Relaxed structures: Fm-3m SrF2(110) on R-3c AlF3(10-14)

3 cells of SrF2(110) on 2 of AlF3(10-14), with [1-1-2] along [20-2-1]; the film is strained by −2.1% and −4.1% in the plane and +2.8% along its normal. The learned potential PET-MAD placed the film on the substrate, for up to three pairs of terminations. DFT then relaxed up to 6 Å on each side of the interface, with the rest of the substrate held and the rest of the film rigid, and the same atoms of each slab alone.

The interface (32 Al, 150 F and 27 Sr atoms), relaxed in r2SCAN+rVV10:
209
Lattice="0 6.9255 0 -9.5902 0 0 0 0 53.76" pbc="T T F"
F -7.95 1.26 7.323
F -3.155 1.26 7.323
F -6.472 4.708 7.302
F -1.677 4.708 7.302
Al -7.239 1.037 8.792
Al -2.444 1.037 8.792
Al -7.151 4.495 8.787
Al -2.356 4.495 8.787
F -6.693 2.756 8.892
F -1.898 2.756 8.892
F -7.683 6.22 8.89
F -2.888 6.22 8.89
F -5.718 0.62 9.651
F -0.922 0.62 9.651
F -8.667 4.078 9.65
F -3.872 4.078 9.65
F -8.187 1.332 10.26
F -3.392 1.332 10.26
F -6.195 4.795 10.251
F -1.4 4.795 10.251
Al -4.818 0.869 11.218
Al -0.022 0.869 11.218
F -5.299 2.608 11.239
F -0.504 2.608 11.239
Al -9.569 4.331 11.216
Al -4.774 4.331 11.216
F -9.09 6.071 11.238
F -4.295 6.071 11.238
F -6.269 0.449 12.183
F -1.473 0.449 12.183
F -8.12 3.911 12.184
F -3.325 3.911 12.184
F -8.658 1.129 12.735
F -3.863 1.129 12.735
F -5.729 4.591 12.732
F -0.934 4.591 12.732
Al -7.193 0.713 13.712
Al -2.398 0.713 13.712
F -6.708 2.445 13.712
F -1.913 2.445 13.712
Al -7.193 4.176 13.712
Al -2.398 4.176 13.712
F -7.677 5.907 13.712
F -2.882 5.907 13.712
F -5.752 0.306 14.707
F -0.957 0.306 14.707
F -8.634 3.769 14.707
F -3.839 3.769 14.707
F -8.149 0.977 15.211
F -3.354 0.977 15.211
F -6.236 4.44 15.211
F -1.441 4.44 15.211
Al -4.795 0.571 16.206
Al 0 0.571 16.206
F -5.28 2.302 16.206
F -0.484 2.302 16.206
Al -4.795 4.033 16.206
Al 0 4.033 16.206
F -9.106 5.765 16.206
F -4.311 5.765 16.206
F -6.236 0.164 17.201
F -1.441 0.164 17.201
F -8.149 3.627 17.201
F -3.354 3.627 17.201
F -8.634 0.835 17.705
F -3.839 0.835 17.705
F -5.752 4.298 17.705
F -0.957 4.298 17.705
Al -7.193 0.428 18.7
Al -2.398 0.428 18.7
F -6.708 2.159 18.7
F -1.913 2.159 18.7
Al -7.193 3.891 18.7
Al -2.398 3.891 18.7
F -7.677 5.622 18.7
F -2.882 5.622 18.7
F -5.752 0.021 19.696
F -0.957 0.021 19.696
F -8.634 3.484 19.696
F -3.839 3.484 19.696
F -8.149 0.692 20.2
F -3.354 0.692 20.2
F -6.236 4.155 20.2
F -1.441 4.155 20.2
Al -4.795 0.285 21.195
Al 0 0.285 21.195
F -5.28 2.017 21.195
F -0.484 2.017 21.195
Al -4.795 3.748 21.195
Al 0 3.748 21.195
F -9.106 5.479 21.195
F -4.311 5.479 21.195
F -3.352 3.333 22.17
F -8.139 3.37 22.235
F -6.265 6.803 22.152
F -1.46 6.812 22.172
F -8.659 0.55 22.727
F -3.879 0.562 22.706
F -5.713 4.036 22.705
F -0.968 4.015 22.698
F -2.93 5.352 23.645
Al -7.187 0.154 23.665
Al -2.432 0.15 23.669
F -6.679 1.873 23.689
F -1.933 1.873 23.651
Al -7.092 3.628 23.749
Al -2.432 3.613 23.692
F -7.645 5.348 23.728
F -1.001 6.553 24.637
F -5.712 6.679 24.59
F -8.513 3.203 24.729
F -3.832 3.238 24.698
F -3.306 0.432 25.227
F -1.436 3.919 25.178
F -8.083 0.378 25.251
F -6.139 3.86 25.266
F -0.539 1.719 25.829
Al -0.025 0.002 26.037
Al -4.842 0.012 26.082
Al -0.005 3.423 26.082
F -9.175 5.18 26.195
F -4.161 5.315 26.199
F -5.074 1.744 26.311
Al -4.626 3.526 26.376
F -3.09 3.193 27.134
F -6.039 6.608 27.229
F -8.927 2.994 27.545
F -0.544 0.059 27.613
F -5.437 3.828 27.872
F -2.434 1.369 29.644
Sr -3.162 3.64 29.596
Sr -6.449 6.103 29.596
Sr -0.006 1.449 29.659
F -7.104 1.493 29.67
F -0.849 3.718 29.678
F -4.107 5.824 29.663
F -8.756 6.114 29.776
Sr -3.233 0.193 31.608
F -4.11 2.591 31.578
F -7.056 4.749 31.563
Sr -0.013 4.859 31.646
F -5.675 0.158 31.724
F -0.816 0.258 31.726
F -2.456 4.795 31.704
Sr -6.49 2.425 31.808
F -8.875 2.514 31.764
F -2.52 1.343 33.749
F -7.224 1.332 33.827
Sr -0.081 1.346 33.804
F -5.671 3.615 33.809
Sr -3.232 3.671 33.767
F -0.81 3.689 33.795
F -8.836 5.936 33.766
Sr -6.42 5.937 33.791
F -4.001 5.988 33.776
F -5.675 0.169 35.879
Sr -3.244 0.188 35.878
F -0.813 0.208 35.878
F -8.871 2.477 35.879
Sr -6.441 2.496 35.878
F -4.01 2.517 35.878
F -7.207 4.825 35.878
F -2.478 4.786 35.879
Sr -0.047 4.804 35.878
F -2.478 1.323 37.977
Sr -0.047 1.342 37.977
F -7.207 1.362 37.977
F -5.675 3.631 37.977
Sr -3.244 3.65 37.977
F -0.813 3.671 37.977
F -8.871 5.94 37.977
Sr -6.441 5.959 37.977
F -4.01 5.979 37.977
F -5.675 0.169 40.076
Sr -3.244 0.188 40.076
F -0.813 0.208 40.076
F -8.871 2.477 40.076
Sr -6.441 2.496 40.076
F -4.01 2.517 40.076
F -7.207 4.825 40.076
F -2.478 4.786 40.076
Sr -0.047 4.804 40.076
F -2.481 1.319 42.185
Sr -0.047 1.342 42.156
F -7.203 1.367 42.183
F -5.677 3.627 42.185
Sr -3.244 3.651 42.156
F -0.809 3.675 42.183
F -8.874 5.936 42.185
Sr -6.441 5.959 42.156
F -4.006 5.984 42.183
F -5.673 0.166 44.248
F -8.87 2.474 44.248
F -2.476 4.783 44.248
Sr -3.244 0.187 44.328
F -0.812 0.21 44.251
Sr -6.44 2.495 44.328
F -4.009 2.518 44.251
F -7.206 4.827 44.251
Sr -0.047 4.804 44.328
Sr -0.046 1.341 46.233
Sr -3.243 3.65 46.233
Sr -6.439 5.958 46.233
F -7.237 1.304 46.362
F -2.443 1.381 46.369
F -0.843 3.613 46.362
F -5.639 3.69 46.369
F -4.04 5.921 46.362
F -8.836 5.998 46.369

The strained slab of Fm-3m SrF2(110) alone (54 F and 27 Sr atoms), relaxed in r2SCAN+rVV10:
81
Lattice="0 6.9255 0 -9.5902 0 0 0 0 30.24" pbc="T T F"
F -2.299 1.487 6.731
F -7.094 1.563 6.729
F -5.495 3.795 6.73
F -0.701 3.872 6.732
F -8.691 6.103 6.731
F -3.897 6.18 6.729
Sr -4.697 1.525 6.864
Sr -7.894 3.833 6.865
Sr -1.5 6.143 6.865
Sr -7.895 0.37 8.766
F -5.463 0.393 8.844
F -0.733 0.351 8.847
F -8.66 2.703 8.847
F -3.93 2.659 8.846
Sr -1.501 2.68 8.765
F -7.127 4.966 8.848
Sr -4.699 4.987 8.765
F -2.266 5.012 8.849
F -7.133 1.501 10.914
Sr -4.699 1.523 10.942
F -2.266 1.546 10.915
Sr -7.896 3.832 10.943
F -0.739 3.808 10.914
F -5.462 3.855 10.915
F -3.936 6.117 10.915
Sr -1.504 6.14 10.941
F -8.659 6.165 10.914
F -0.737 0.349 13.022
Sr -7.896 0.368 13.021
F -5.466 0.389 13.021
F -8.662 2.697 13.021
F -3.934 2.658 13.022
Sr -1.503 2.677 13.021
F -7.13 4.966 13.022
Sr -4.699 4.985 13.021
F -2.269 5.006 13.021
F -7.13 1.504 15.12
Sr -4.699 1.522 15.12
F -2.269 1.543 15.12
Sr -7.896 3.831 15.12
F -0.737 3.812 15.12
F -5.466 3.851 15.12
F -3.934 6.12 15.12
Sr -1.503 6.139 15.12
F -8.662 6.16 15.12
F -0.737 0.349 17.219
Sr -7.896 0.368 17.219
F -5.466 0.389 17.218
F -8.662 2.697 17.218
F -3.934 2.658 17.219
Sr -1.503 2.677 17.219
F -7.13 4.966 17.219
Sr -4.699 4.985 17.219
F -2.269 5.006 17.218
F -7.133 1.5 19.328
Sr -4.7 1.523 19.299
F -2.265 1.547 19.326
Sr -7.897 3.831 19.299
F -0.739 3.808 19.328
F -5.462 3.856 19.326
F -3.936 6.117 19.328
Sr -1.503 6.14 19.299
F -8.658 6.164 19.326
F -0.735 0.346 21.391
F -5.465 0.391 21.394
F -8.662 2.699 21.394
F -3.932 2.655 21.391
F -7.129 4.963 21.391
F -2.268 5.008 21.394
Sr -7.896 0.368 21.471
Sr -1.502 2.676 21.471
Sr -4.699 4.985 21.471
Sr -4.698 1.522 23.376
Sr -7.895 3.831 23.376
Sr -1.501 6.139 23.376
F -2.299 1.485 23.505
F -7.095 1.562 23.512
F -5.496 3.794 23.505
F -0.702 3.87 23.512
F -8.693 6.102 23.505
F -3.898 6.179 23.512

The interface (32 Al, 150 F and 27 Sr atoms), relaxed in r2SCAN+rVV10:
209
Lattice="0 6.9255 0 -9.5902 0 0 0 0 53.76" pbc="T T F"
F -7.52 1.108 7.209
F -2.725 1.108 7.209
F -6.388 4.782 7.446
F -1.593 4.782 7.446
Al -7.21 1 8.82
Al -2.415 1 8.82
F -6.757 2.754 8.94
F -1.961 2.754 8.94
Al -7.179 4.502 8.876
Al -2.384 4.502 8.876
F -7.77 6.205 8.96
F -2.975 6.205 8.96
F -5.715 0.606 9.715
F -0.92 0.606 9.715
F -8.711 4.073 9.714
F -3.915 4.073 9.714
F -8.21 1.327 10.267
F -3.415 1.327 10.267
F -6.23 4.785 10.346
F -1.435 4.785 10.346
Al -4.813 0.862 11.279
Al -0.018 0.862 11.279
F -5.307 2.594 11.298
F -0.512 2.594 11.298
Al -9.578 4.321 11.29
Al -4.783 4.321 11.29
F -9.1 6.06 11.311
F -4.305 6.06 11.311
F -6.276 0.455 12.247
F -1.481 0.455 12.247
F -8.109 3.909 12.248
F -3.314 3.909 12.248
F -8.633 1.135 12.777
F -3.838 1.135 12.777
F -5.738 4.587 12.803
F -0.943 4.587 12.803
Al -7.193 0.713 13.783
Al -2.398 0.713 13.783
F -6.708 2.445 13.783
F -1.913 2.445 13.783
Al -7.193 4.176 13.783
Al -2.398 4.176 13.783
F -7.677 5.907 13.783
F -2.882 5.907 13.783
F -5.752 0.306 14.778
F -0.957 0.306 14.778
F -8.634 3.769 14.778
F -3.839 3.769 14.778
F -8.149 0.977 15.282
F -3.354 0.977 15.282
F -6.236 4.44 15.282
F -1.441 4.44 15.282
Al -4.795 0.571 16.277
Al 0 0.571 16.277
F -5.28 2.302 16.277
F -0.484 2.302 16.277
Al -4.795 4.033 16.277
Al 0 4.033 16.277
F -9.106 5.765 16.277
F -4.311 5.765 16.277
F -6.236 0.164 17.272
F -1.441 0.164 17.272
F -8.149 3.627 17.272
F -3.354 3.627 17.272
F -8.634 0.835 17.776
F -3.839 0.835 17.776
F -5.752 4.298 17.776
F -0.957 4.298 17.776
Al -7.193 0.428 18.772
Al -2.398 0.428 18.772
F -6.708 2.159 18.772
F -1.913 2.159 18.772
Al -7.193 3.891 18.772
Al -2.398 3.891 18.772
F -7.677 5.622 18.772
F -2.882 5.622 18.772
F -5.752 0.021 19.767
F -0.957 0.021 19.767
F -8.634 3.484 19.767
F -3.839 3.484 19.767
F -8.149 0.692 20.271
F -3.354 0.692 20.271
F -6.236 4.155 20.271
F -1.441 4.155 20.271
Al -4.795 0.285 21.266
Al 0 0.285 21.266
F -5.28 2.017 21.266
F -0.484 2.017 21.266
Al -4.795 3.748 21.266
Al 0 3.748 21.266
F -9.106 5.479 21.266
F -4.311 5.479 21.266
F -8.152 3.327 22.245
F -1.477 6.802 22.222
F -3.345 3.368 22.307
F -6.253 6.813 22.251
F -8.675 0.566 22.78
F -3.865 0.552 22.8
F -5.765 4.009 22.769
F -0.92 4.035 22.778
Al -7.23 0.146 23.744
Al -2.394 0.151 23.738
F -6.729 1.868 23.736
F -7.728 5.349 23.723
F -1.886 1.871 23.765
Al -7.23 3.61 23.766
Al -2.3 3.626 23.819
F -2.855 5.346 23.791
F -5.799 6.546 24.711
F -0.918 6.675 24.664
F -8.633 3.233 24.768
F -3.716 3.199 24.806
F -8.104 0.419 25.303
F -3.292 0.37 25.327
F -6.234 3.919 25.252
F -1.351 3.863 25.339
F -5.337 1.709 25.903
Al -4.824 6.919 26.109
Al -0.049 0.003 26.159
Al -4.805 3.417 26.156
F -4.378 5.174 26.264
F -8.964 5.302 26.273
F -0.287 1.734 26.38
Al -9.43 3.516 26.444
F -7.899 3.176 27.209
F -1.246 6.601 27.307
F -4.14 2.992 27.622
F -5.344 0.043 27.685
F -0.654 3.82 27.941
F -7.249 1.337 29.719
Sr -4.82 1.421 29.731
F -2.329 1.462 29.745
Sr -7.978 3.608 29.668
F -8.922 5.791 29.749
Sr -1.673 6.07 29.663
F -5.665 3.686 29.756
F -3.981 6.085 29.85
F -2.28 4.716 31.636
Sr -8.048 0.161 31.681
F -8.925 2.559 31.655
Sr -4.827 4.828 31.718
F -0.901 0.125 31.798
F -5.631 0.227 31.801
F -4.1 2.483 31.84
F -7.27 4.762 31.781
Sr -1.715 2.392 31.881
F -7.335 1.31 33.826
Sr -8.047 3.637 33.838
F -4.062 5.903 33.842
Sr -4.896 1.313 33.876
F -2.45 1.299 33.902
F -0.897 3.582 33.884
F -5.625 3.656 33.871
Sr -1.646 5.903 33.861
F -8.818 5.955 33.852
F -0.901 0.135 35.952
Sr -8.06 0.154 35.952
F -5.63 0.174 35.952
F -4.098 2.444 35.952
F -8.826 2.483 35.952
Sr -1.667 2.462 35.952
F -7.294 4.752 35.952
Sr -4.863 4.771 35.952
F -2.433 4.791 35.952
F -7.294 1.289 38.051
Sr -4.863 1.308 38.051
F -2.433 1.329 38.05
Sr -8.06 3.617 38.051
F -5.63 3.637 38.05
F -0.901 3.598 38.051
F -8.826 5.946 38.05
F -4.098 5.906 38.051
Sr -1.667 5.925 38.051
F -0.901 0.135 40.15
Sr -8.06 0.154 40.149
F -5.63 0.174 40.149
F -4.098 2.444 40.15
F -8.826 2.483 40.149
Sr -1.667 2.462 40.149
F -7.294 4.752 40.15
Sr -4.863 4.771 40.149
F -2.433 4.791 40.149
Sr -4.864 1.308 42.229
Sr -8.06 3.617 42.229
Sr -1.667 5.926 42.229
F -7.297 1.285 42.258
F -2.429 1.333 42.257
F -5.625 3.642 42.257
F -0.903 3.594 42.258
F -4.1 5.902 42.258
F -8.822 5.95 42.257
F -0.899 0.132 44.322
F -5.629 0.176 44.324
F -4.096 2.441 44.322
F -8.825 2.485 44.324
F -7.293 4.749 44.322
F -2.432 4.793 44.324
Sr -8.06 0.153 44.401
Sr -1.666 2.462 44.401
Sr -4.863 4.77 44.401
Sr -4.862 1.308 46.307
Sr -8.059 3.616 46.307
Sr -1.665 5.925 46.307
F -7.259 1.347 46.442
F -2.463 1.271 46.435
F -5.66 3.579 46.435
F -0.866 3.656 46.442
F -8.856 5.888 46.435
F -4.062 5.965 46.442

The interface (32 Al, 150 F and 27 Sr atoms), relaxed in r2SCAN+rVV10:
209
Lattice="0 6.9255 0 -9.5902 0 0 0 0 53.76" pbc="T T F"
F -6.757 4.646 7.041
F -1.962 4.646 7.041
F -7.797 1.227 7.106
F -3.002 1.227 7.106
Al -7.208 1.037 8.627
Al -2.413 1.037 8.627
Al -7.195 4.486 8.613
Al -2.4 4.486 8.613
F -6.684 2.761 8.746
F -1.889 2.761 8.746
F -7.676 6.227 8.748
F -2.881 6.227 8.748
F -5.688 0.613 9.477
F -0.893 0.613 9.477
F -8.696 4.066 9.477
F -3.901 4.066 9.477
F -8.18 1.341 10.085
F -3.385 1.341 10.085
F -6.202 4.793 10.06
F -1.407 4.793 10.06
Al -4.807 0.867 11.047
Al -0.012 0.867 11.047
Al -9.583 4.33 11.04
Al -4.788 4.33 11.04
F -5.296 2.601 11.077
F -0.501 2.601 11.077
F -9.085 6.068 11.064
F -4.29 6.068 11.064
F -6.263 0.432 12.01
F -1.468 0.432 12.01
F -8.129 3.917 12.018
F -3.334 3.917 12.018
F -5.746 4.591 12.549
F -0.951 4.591 12.549
F -8.654 1.127 12.56
F -3.858 1.127 12.56
Al -7.193 0.713 13.538
Al -2.398 0.713 13.538
F -6.708 2.445 13.538
F -1.913 2.445 13.538
Al -7.193 4.176 13.538
Al -2.398 4.176 13.538
F -7.677 5.907 13.538
F -2.882 5.907 13.538
F -5.752 0.306 14.533
F -0.957 0.306 14.533
F -8.634 3.769 14.533
F -3.839 3.769 14.533
F -8.149 0.977 15.037
F -3.354 0.977 15.037
F -6.236 4.44 15.037
F -1.441 4.44 15.037
Al -4.795 0.571 16.032
Al 0 0.571 16.032
F -5.28 2.302 16.032
F -0.484 2.302 16.032
Al -4.795 4.033 16.032
Al 0 4.033 16.032
F -9.106 5.765 16.032
F -4.311 5.765 16.032
F -6.236 0.164 17.028
F -1.441 0.164 17.028
F -8.149 3.627 17.028
F -3.354 3.627 17.028
F -8.634 0.835 17.532
F -3.839 0.835 17.532
F -5.752 4.298 17.532
F -0.957 4.298 17.532
Al -7.193 0.428 18.527
Al -2.398 0.428 18.527
F -6.708 2.159 18.527
F -1.913 2.159 18.527
Al -7.193 3.891 18.527
Al -2.398 3.891 18.527
F -7.677 5.622 18.527
F -2.882 5.622 18.527
F -5.752 0.021 19.522
F -0.957 0.021 19.522
F -8.634 3.484 19.522
F -3.839 3.484 19.522
F -8.149 0.692 20.026
F -3.354 0.692 20.026
F -6.236 4.155 20.026
F -1.441 4.155 20.026
Al -4.795 0.285 21.021
Al 0 0.285 21.021
F -5.28 2.017 21.021
F -0.484 2.017 21.021
Al -4.795 3.748 21.021
Al 0 3.748 21.021
F -9.106 5.479 21.021
F -4.311 5.479 21.021
F -3.372 3.327 22.024
F -6.262 6.802 21.956
F -8.178 3.343 22.061
F -1.412 6.806 22.065
F -3.827 0.549 22.533
F -8.63 0.572 22.521
F -5.763 4.026 22.526
F -0.966 4.01 22.517
Al -7.168 0.155 23.462
F -6.696 1.898 23.505
F -1.904 1.876 23.527
Al -7.205 3.623 23.55
Al -2.42 3.611 23.504
F -7.689 5.351 23.503
F -2.893 5.351 23.482
Al -2.38 0.145 23.568
F -5.687 6.672 24.374
F -3.804 3.186 24.576
F -8.572 3.221 24.669
F -0.974 6.647 24.654
F -8.019 0.417 24.996
F -6.247 3.913 25.045
F -1.492 3.921 24.978
F -3.303 0.427 25.094
F -0.426 1.734 25.909
F -4.134 5.231 25.868
Al -4.851 6.902 25.911
Al -9.388 0.038 26.009
Al -0.163 3.508 26.032
Al -4.83 3.555 26.015
F -9.117 5.186 26.005
F -5.085 1.756 26.05
F -5.952 6.489 27.061
F -0.854 3.602 27.527
F -8.908 0.237 27.565
F -5.083 3.74 27.621
F -5.639 0.474 29.847
F -8.801 2.788 29.831
F -7.297 5.147 29.85
F -2.504 5.154 29.766
F -0.91 0.59 29.857
F -3.996 2.82 29.916
Sr -8.056 0.501 29.984
Sr -1.621 2.881 29.995
Sr -4.906 5.083 29.96
Sr -4.853 1.653 31.896
Sr -8.057 3.977 31.898
Sr -1.685 6.312 31.873
F -7.288 1.647 31.976
F -2.418 1.709 31.988
F -5.637 3.983 31.967
F -0.897 3.994 31.968
F -4.106 6.243 31.952
F -8.842 6.309 31.969
F -5.629 0.536 34.036
F -0.908 0.499 34.031
F -4.103 2.804 34.036
F -8.83 2.853 34.03
F -7.299 5.113 34.029
F -2.435 5.167 34.026
Sr -8.066 0.519 34.056
Sr -1.671 2.835 34.061
Sr -4.865 5.133 34.054
F -7.298 1.656 36.13
Sr -4.868 1.675 36.13
F -2.437 1.695 36.13
Sr -8.064 3.983 36.13
F -5.634 4.004 36.13
F -0.905 3.965 36.13
F -8.831 6.312 36.13
F -4.102 6.273 36.13
Sr -1.671 6.292 36.13
Sr -8.064 0.521 38.229
F -5.634 0.541 38.229
F -0.905 0.502 38.229
F -8.831 2.85 38.229
F -4.102 2.81 38.229
Sr -1.671 2.829 38.229
F -7.298 5.119 38.229
Sr -4.868 5.138 38.229
F -2.437 5.158 38.229
F -7.298 1.656 40.328
Sr -4.868 1.675 40.327
F -2.437 1.695 40.327
Sr -8.064 3.983 40.327
F -5.634 4.004 40.327
F -0.905 3.965 40.328
F -8.831 6.312 40.327
F -4.102 6.273 40.328
Sr -1.671 6.292 40.327
Sr -8.065 0.521 42.407
F -5.63 0.546 42.435
F -0.907 0.498 42.437
F -4.104 2.806 42.437
Sr -1.671 2.829 42.407
F -8.826 2.854 42.435
F -7.301 5.115 42.437
Sr -4.868 5.138 42.407
F -2.433 5.163 42.435
F -7.297 1.653 44.5
F -2.436 1.697 44.502
F -5.633 4.006 44.502
F -0.903 3.962 44.5
F -8.83 6.314 44.502
F -4.1 6.27 44.5
Sr -4.867 1.674 44.58
Sr -8.064 3.983 44.58
Sr -1.671 6.291 44.58
Sr -8.063 0.52 46.485
Sr -1.669 2.829 46.485
Sr -4.866 5.137 46.485
F -5.664 0.483 46.613
F -0.87 0.56 46.62
F -8.861 2.792 46.613
F -4.066 2.868 46.62
F -2.467 5.1 46.613
F -7.263 5.177 46.62
